Relaxed structures from a DFT study of the C vacancy at the C core of the Lomer edge dislocation in SiC (F-43m)

They can include metastable forms and reference structures, such as a clean host or a free molecule. Learned potentials proposed many of the starting structures, and made any amorphous part.

The defect in the dipole's cell (C279Si280, charge -1, net moment 1 μB), relaxed in r2SCAN:
559
Lattice="15.3561 -15.482 -1.5404 15.3562 15.482 1.5401 0 0 12.3218" pbc="T T T"
Si 15.337 -13.812 0.001
C 16.989 -12.718 0.001
C 13.953 -12.633 0.006
Si 15.755 -9.393 0.001
Si 18.834 -9.435 0
Si 12.742 -9.325 0.001
Si 9.731 -9.224 -0.004
C 14.279 -8.266 0.001
C 17.318 -8.3 0.001
C 20.435 -8.344 0
C 8.191 -8.207 -0.002
C 11.27 -8.217 0
Si 6.649 -5.17 0
Si 9.723 -5.17 0
Si 12.729 -5.079 0
Si 15.724 -4.992 0
Si 18.812 -4.946 0
Si 21.96 -4.859 0
Si 25.111 -4.849 0
C 8.186 -4.182 0
C 5.179 -4.065 0
C 11.191 -4.064 0
C 14.155 -3.911 0
C 17.201 -3.863 0
C 20.322 -3.79 0
C 26.738 -3.762 0
C 23.532 -3.667 0
Si 7.037 -1.044 0
Si 9.333 -1.043 0
Si 4.186 -0.679 0
Si 12.183 -0.678 0
Si 1.145 -0.579 0
Si 15.218 -0.584 0
Si 18.289 -0.522 0
Si 28.771 -0.496 0
Si 21.445 -0.366 0
Si 25.58 -0.012 0.001
C 15.078 -14.901 1.539
Si 14.089 -11.556 1.544
Si 17.134 -11.626 1.541
C 18.769 -10.554 1.541
C 15.677 -10.482 1.543
C 12.687 -10.373 1.545
Si 8.187 -7.197 1.538
Si 11.269 -7.197 1.54
Si 14.285 -7.199 1.541
Si 17.325 -7.19 1.541
Si 20.435 -7.193 1.54
Si 23.542 -7.191 1.539
C 6.642 -6.186 1.54
C 9.732 -6.185 1.54
C 12.773 -6.125 1.541
C 15.783 -6.084 1.541
C 18.862 -6.072 1.541
C 21.985 -6.023 1.539
Si 8.185 -3.18 1.541
Si 5.251 -3.023 1.541
Si 11.118 -3.022 1.541
Si 14.029 -2.826 1.541
Si 17.078 -2.763 1.542
Si 20.233 -2.666 1.543
Si 26.807 -2.606 1.516
Si 23.527 -2.485 1.525
C 6.77 -2.053 1.541
C 9.6 -2.052 1.541
C 3.934 -1.761 1.541
C 12.435 -1.761 1.54
C 15.446 -1.673 1.54
C 18.529 -1.617 1.542
C 28.536 -1.595 1.535
C 21.723 -1.487 1.542
C 25.292 -1.393 1.508
Si 6.242 1.437 1.54
Si 10.134 1.438 1.541
Si 3.062 1.601 1.541
Si 13.317 1.601 1.54
Si 16.405 1.663 1.539
Si 19.43 1.751 1.532
Si 27.697 1.782 1.545
Si 22.272 2.01 1.483
Si 24.917 1.973 1.544
C 8.189 2.414 1.541
C 4.791 2.66 1.541
C 11.586 2.66 1.541
C 14.75 2.761 1.541
C 17.804 2.829 1.541
C 20.715 3.024 1.544
C 26.418 3.053 1.549
C 23.599 3.224 1.502
Si 6.625 5.956 1.541
Si 9.751 5.957 1.54
Si 12.899 6.048 1.54
Si 15.982 6.085 1.54
Si 18.999 6.148 1.538
Si 22.014 6.246 1.532
C 8.187 7.123 1.54
C 11.296 7.141 1.54
C 14.415 7.183 1.54
C 17.458 7.211 1.54
C 20.471 7.256 1.538
Si 18.999 10.402 1.54
Si 15.998 10.495 1.54
Si 12.901 10.556 1.54
C 14.517 11.628 1.54
C 17.571 11.572 1.54
Si 23.565 4.229 3.049
Si 15.32 -13.817 3.08
C 16.977 -12.721 3.081
C 13.924 -12.649 3.081
Si 15.752 -9.394 3.082
Si 18.832 -9.436 3.081
Si 12.74 -9.323 3.082
Si 9.726 -9.227 3.075
C 14.278 -8.265 3.082
C 17.316 -8.301 3.082
C 20.434 -8.345 3.08
C 8.188 -8.21 3.077
C 11.266 -8.218 3.079
Si 6.649 -5.172 3.081
Si 9.722 -5.171 3.081
Si 12.729 -5.079 3.081
Si 15.725 -4.992 3.082
Si 18.814 -4.947 3.082
Si 21.963 -4.862 3.077
Si 25.115 -4.853 3.074
C 8.185 -4.183 3.081
C 5.18 -4.066 3.081
C 11.191 -4.065 3.081
C 14.155 -3.911 3.081
C 17.204 -3.864 3.082
C 20.325 -3.792 3.083
C 26.74 -3.759 3.065
C 23.538 -3.669 3.071
Si 7.037 -1.043 3.081
Si 9.335 -1.042 3.081
Si 4.181 -0.679 3.081
Si 12.191 -0.678 3.08
Si 1.131 -0.581 3.08
Si 15.241 -0.584 3.08
Si 18.344 -0.518 3.078
Si 28.735 -0.507 3.078
Si 21.536 -0.369 3.074
Si 25.528 -0.365 3.08
C 5.902 0.377 3.08
C 10.471 0.378 3.081
C 2.807 0.517 3.08
C 13.566 0.516 3.08
C 16.652 0.576 3.08
C 19.749 0.667 3.08
C 27.335 0.683 3.079
C 24.335 1.041 3.113
C 22.724 1.051 3.085
Si 8.188 3.585 3.081
Si 4.914 3.767 3.081
Si 11.463 3.768 3.081
Si 14.602 3.854 3.081
Si 17.655 3.914 3.079
Si 20.614 4.073 3.068
Si 26.49 4.095 3.079
C 6.6 4.792 3.081
C 9.777 4.792 3.081
C 12.965 4.928 3.081
C 16.063 4.994 3.081
C 19.058 5.097 3.08
C 22.034 5.23 3.063
C 25.075 5.249 3.073
Si 11.291 8.295 3.079
Si 14.402 8.297 3.079
Si 17.445 8.28 3.079
Si 20.464 8.279 3.077
C 12.86 9.421 3.078
C 15.945 9.4 3.08
C 18.959 9.353 3.079
C 9.739 9.465 3.078
Si 14.634 12.732 3.079
Si 17.694 12.657 3.081
C 16.275 13.813 3.08
C 15.074 -14.904 4.621
Si 14.078 -11.564 4.621
Si 17.129 -11.628 4.621
C 18.766 -10.555 4.621
C 15.67 -10.487 4.621
C 12.679 -10.377 4.621
Si 8.186 -7.201 4.621
Si 11.267 -7.199 4.621
Si 14.286 -7.198 4.621
Si 17.325 -7.19 4.621
Si 20.436 -7.194 4.62
Si 23.544 -7.192 4.619
C 6.643 -6.188 4.621
C 9.73 -6.187 4.621
C 12.772 -6.126 4.621
C 15.784 -6.084 4.622
C 18.863 -6.073 4.622
C 21.987 -6.024 4.619
Si 8.186 -3.179 4.621
Si 5.251 -3.023 4.621
Si 11.121 -3.021 4.621
Si 14.035 -2.825 4.621
Si 17.09 -2.76 4.621
Si 20.25 -2.665 4.621
Si 26.83 -2.657 4.619
Si 23.539 -2.529 4.619
C 6.771 -2.052 4.621
C 9.601 -2.052 4.621
C 3.933 -1.761 4.621
C 12.439 -1.761 4.621
C 15.456 -1.672 4.621
C 18.55 -1.613 4.621
C 28.533 -1.606 4.619
C 21.763 -1.482 4.621
C 25.319 -1.48 4.624
Si 6.238 1.437 4.621
Si 10.137 1.438 4.621
Si 3.053 1.6 4.621
Si 13.322 1.6 4.621
Si 16.412 1.661 4.62
Si 19.436 1.751 4.618
Si 27.654 1.758 4.619
Si 22.255 2.073 4.613
Si 24.833 2.08 4.624
C 8.188 2.414 4.621
C 4.786 2.659 4.621
C 11.589 2.659 4.621
C 14.755 2.76 4.621
C 17.81 2.827 4.621
C 20.7 3.037 4.621
C 26.389 3.044 4.621
C 23.545 3.311 4.618
Si 6.624 5.956 4.621
Si 9.752 5.957 4.62
Si 12.899 6.048 4.62
Si 15.981 6.086 4.62
Si 18.996 6.15 4.618
Si 22.012 6.244 4.609
C 8.187 7.123 4.62
C 11.296 7.141 4.62
C 14.415 7.183 4.62
C 17.457 7.212 4.62
C 20.47 7.254 4.615
Si 19 10.4 4.621
Si 15.999 10.494 4.62
Si 12.902 10.555 4.613
C 14.519 11.628 4.619
C 17.572 11.57 4.621
Si 15.32 -13.817 6.161
C 16.977 -12.721 6.161
C 13.924 -12.649 6.16
Si 15.752 -9.394 6.159
Si 18.833 -9.436 6.16
Si 12.74 -9.323 6.16
Si 9.726 -9.227 6.166
C 14.278 -8.266 6.159
C 17.316 -8.301 6.16
C 20.435 -8.345 6.161
C 8.188 -8.211 6.164
C 11.266 -8.219 6.163
Si 6.65 -5.172 6.161
Si 9.723 -5.171 6.161
Si 12.73 -5.078 6.161
Si 15.728 -4.99 6.161
Si 18.818 -4.946 6.161
Si 21.965 -4.87 6.161
Si 25.12 -4.866 6.161
C 8.186 -4.183 6.161
C 5.181 -4.066 6.161
C 11.192 -4.064 6.161
C 14.158 -3.91 6.161
C 17.208 -3.861 6.161
C 20.333 -3.79 6.161
C 26.751 -3.784 6.161
C 23.541 -3.685 6.161
Si 7.037 -1.042 6.161
Si 9.336 -1.042 6.161
Si 4.18 -0.679 6.161
Si 12.194 -0.678 6.161
Si 1.129 -0.582 6.161
Si 15.245 -0.584 6.161
Si 18.35 -0.518 6.161
Si 28.736 -0.513 6.161
Si 21.548 -0.368 6.161
Si 25.539 -0.366 6.161
C 5.901 0.377 6.161
C 10.473 0.378 6.161
C 2.805 0.516 6.161
C 13.569 0.516 6.161
C 16.657 0.575 6.161
C 19.755 0.668 6.161
C 27.333 0.675 6.161
C 22.729 1.061 6.161
C 24.363 1.061 6.161
Si 8.188 3.585 6.161
Si 4.912 3.767 6.161
Si 11.464 3.768 6.161
Si 14.603 3.853 6.161
Si 17.655 3.914 6.161
Si 20.609 4.085 6.161
Si 26.481 4.093 6.161
Si 23.544 4.272 6.161
C 6.599 4.791 6.161
C 9.777 4.793 6.161
C 12.966 4.928 6.161
C 16.063 4.994 6.161
C 19.054 5.1 6.161
C 22.015 5.254 6.161
C 25.073 5.258 6.161
Si 11.293 8.294 6.159
Si 14.403 8.297 6.159
Si 17.446 8.28 6.161
Si 20.467 8.273 6.161
C 18.961 9.35 6.161
C 12.861 9.421 6.156
C 15.946 9.399 6.16
C 9.741 9.463 6.157
Si 14.637 12.728 6.16
Si 17.693 12.657 6.161
C 16.273 13.812 6.161
C 15.078 -14.9 7.702
Si 14.089 -11.556 7.697
Si 17.134 -11.626 7.7
C 18.769 -10.554 7.7
C 15.677 -10.483 7.698
C 12.687 -10.373 7.697
Si 8.188 -7.197 7.703
Si 11.27 -7.197 7.702
Si 14.286 -7.2 7.7
Si 17.325 -7.191 7.7
Si 20.436 -7.194 7.702
Si 23.544 -7.192 7.703
C 6.643 -6.186 7.702
C 9.732 -6.185 7.701
C 12.774 -6.125 7.701
C 15.784 -6.085 7.7
C 18.863 -6.073 7.7
C 21.987 -6.024 7.703
Si 8.186 -3.179 7.701
Si 5.251 -3.022 7.701
Si 11.121 -3.021 7.701
Si 14.035 -2.825 7.701
Si 17.09 -2.76 7.701
Si 20.25 -2.665 7.701
Si 26.83 -2.657 7.703
Si 23.539 -2.529 7.703
C 6.771 -2.052 7.701
C 9.601 -2.051 7.701
C 3.933 -1.761 7.701
C 12.44 -1.76 7.701
C 15.456 -1.672 7.701
C 18.55 -1.613 7.701
C 28.533 -1.606 7.702
C 21.763 -1.482 7.701
C 25.319 -1.48 7.698
Si 6.238 1.437 7.701
Si 10.137 1.438 7.701
Si 3.053 1.6 7.701
Si 13.322 1.6 7.701
Si 16.412 1.661 7.702
Si 19.436 1.751 7.704
Si 27.654 1.758 7.702
Si 22.255 2.073 7.709
Si 24.833 2.08 7.698
C 8.188 2.414 7.701
C 4.786 2.659 7.701
C 11.589 2.66 7.701
C 14.755 2.76 7.701
C 17.81 2.827 7.701
C 20.7 3.038 7.701
C 26.389 3.044 7.701
C 23.544 3.311 7.704
Si 6.625 5.956 7.701
Si 9.752 5.958 7.701
Si 12.899 6.049 7.701
Si 15.981 6.087 7.701
Si 18.996 6.15 7.704
Si 22.012 6.244 7.712
C 8.188 7.123 7.701
C 11.297 7.142 7.701
C 14.414 7.185 7.701
C 17.457 7.212 7.702
C 20.47 7.254 7.707
Si 19.001 10.4 7.701
Si 12.909 10.543 7.701
Si 16.001 10.493 7.701
C 14.52 11.625 7.701
C 17.572 11.57 7.701
Si 15.337 -13.812 9.241
C 16.989 -12.718 9.241
C 13.953 -12.633 9.236
Si 15.755 -9.394 9.24
Si 18.834 -9.435 9.241
Si 12.742 -9.325 9.241
Si 9.731 -9.224 9.245
C 14.279 -8.266 9.24
C 17.318 -8.301 9.24
C 20.435 -8.345 9.242
C 8.191 -8.208 9.243
C 11.271 -8.217 9.241
Si 6.65 -5.17 9.241
Si 9.723 -5.17 9.241
Si 12.73 -5.078 9.241
Si 15.725 -4.992 9.24
Si 18.814 -4.947 9.24
Si 21.963 -4.862 9.245
Si 25.115 -4.853 9.248
C 8.186 -4.182 9.241
C 5.18 -4.065 9.241
C 11.192 -4.064 9.241
C 14.156 -3.911 9.241
C 17.204 -3.864 9.239
C 20.325 -3.792 9.239
Si 7.037 -1.043 9.241
Si 9.335 -1.042 9.241
Si 4.181 -0.679 9.241
Si 12.191 -0.678 9.241
Si 1.131 -0.581 9.242
Si 15.241 -0.584 9.242
Si 18.344 -0.518 9.244
Si 28.735 -0.507 9.244
Si 21.536 -0.369 9.248
Si 25.529 -0.364 9.242
C 5.902 0.377 9.241
C 10.471 0.378 9.242
C 2.807 0.517 9.242
C 13.566 0.516 9.242
C 16.652 0.576 9.242
C 19.749 0.667 9.242
C 27.335 0.683 9.242
C 24.335 1.042 9.209
C 22.725 1.051 9.237
Si 8.189 3.585 9.241
Si 4.915 3.767 9.241
Si 11.463 3.768 9.241
Si 14.602 3.854 9.241
Si 17.655 3.914 9.243
Si 26.49 4.095 9.242
C 6.601 4.792 9.241
C 9.777 4.793 9.241
C 12.965 4.929 9.241
C 16.062 4.994 9.241
C 19.058 5.097 9.242
C 25.075 5.249 9.249
Si 11.293 8.293 9.244
Si 14.403 8.297 9.244
Si 17.446 8.28 9.242
Si 20.465 8.279 9.245
C 12.861 9.421 9.246
C 15.946 9.399 9.242
C 18.959 9.353 9.242
C 9.741 9.463 9.245
Si 14.636 12.728 9.242
Si 17.693 12.657 9.241
C 16.273 13.812 9.242
C 26.739 -3.759 9.257
C 23.538 -3.669 9.251
Si 20.614 4.073 9.253
Si 23.565 4.229 9.273
C 22.033 5.23 9.259
C 15.104 -14.895 10.782
Si 14.094 -11.555 10.782
Si 17.137 -11.625 10.782
C 18.771 -10.554 10.782
C 15.68 -10.481 10.782
C 12.689 -10.376 10.782
Si 8.188 -7.195 10.782
Si 11.271 -7.197 10.781
Si 14.286 -7.2 10.781
Si 17.325 -7.19 10.781
Si 20.436 -7.193 10.782
Si 23.542 -7.191 10.783
C 6.643 -6.185 10.782
C 9.733 -6.184 10.781
C 12.774 -6.124 10.781
C 15.783 -6.084 10.781
C 18.862 -6.072 10.781
C 21.986 -6.023 10.783
Si 8.185 -3.179 10.781
Si 5.251 -3.022 10.781
Si 11.119 -3.022 10.781
Si 14.029 -2.826 10.781
Si 17.078 -2.763 10.78
Si 20.233 -2.666 10.779
Si 26.807 -2.606 10.806
Si 23.526 -2.485 10.797
C 6.77 -2.053 10.781
C 9.6 -2.052 10.781
C 3.934 -1.761 10.782
C 12.435 -1.76 10.782
C 15.446 -1.673 10.781
C 18.529 -1.618 10.78
C 28.536 -1.595 10.787
C 21.723 -1.487 10.78
C 25.292 -1.393 10.814
Si 6.242 1.437 10.781
Si 10.134 1.438 10.781
Si 3.062 1.601 10.782
Si 13.317 1.601 10.782
Si 16.405 1.663 10.783
Si 19.43 1.751 10.79
Si 27.697 1.782 10.777
Si 22.272 2.01 10.838
Si 24.917 1.975 10.776
C 8.189 2.414 10.781
C 4.791 2.66 10.781
C 11.587 2.66 10.781
C 14.75 2.761 10.781
C 17.804 2.829 10.781
C 20.715 3.024 10.778
C 26.418 3.053 10.773
C 23.598 3.225 10.819
Si 6.625 5.956 10.782
Si 9.752 5.957 10.782
Si 12.899 6.048 10.782
Si 15.982 6.085 10.782
Si 18.999 6.148 10.784
Si 22.014 6.246 10.789
C 8.188 7.123 10.783
C 11.297 7.141 10.783
C 14.415 7.183 10.783
C 17.458 7.211 10.782
C 20.471 7.256 10.784
Si 18.999 10.402 10.782
Si 15.999 10.494 10.783
Si 12.902 10.555 10.79
C 14.518 11.628 10.784
C 17.571 11.571 10.782
C 5.906 0.378 12.322
C 10.466 0.378 12.322
C 2.817 0.518 12.322
C 13.553 0.517 12.322
C 16.617 0.577 12.322
C 19.656 0.656 12.322
C 27.436 0.73 12.322
C 22.536 1.012 12.322
Si 8.189 3.585 12.322
Si 4.916 3.767 12.322
Si 11.463 3.768 12.322
Si 14.602 3.854 12.322
Si 17.657 3.913 12.322
Si 20.621 4.067 12.322
Si 26.492 4.09 12.322
Si 23.572 4.231 12.322
C 6.601 4.792 12.322
C 9.777 4.792 12.322
C 12.965 4.928 12.322
C 16.063 4.994 12.322
C 19.062 5.093 12.322
C 22.038 5.231 12.322
C 25.081 5.253 12.322
Si 11.291 8.295 12.323
Si 14.402 8.297 12.323
Si 17.446 8.28 12.322
Si 20.464 8.28 12.322
C 12.86 9.421 12.325
C 15.945 9.4 12.322
C 18.959 9.354 12.322
C 9.739 9.465 12.325
Si 14.634 12.732 12.323
Si 17.693 12.658 12.322
C 16.275 13.813 12.323
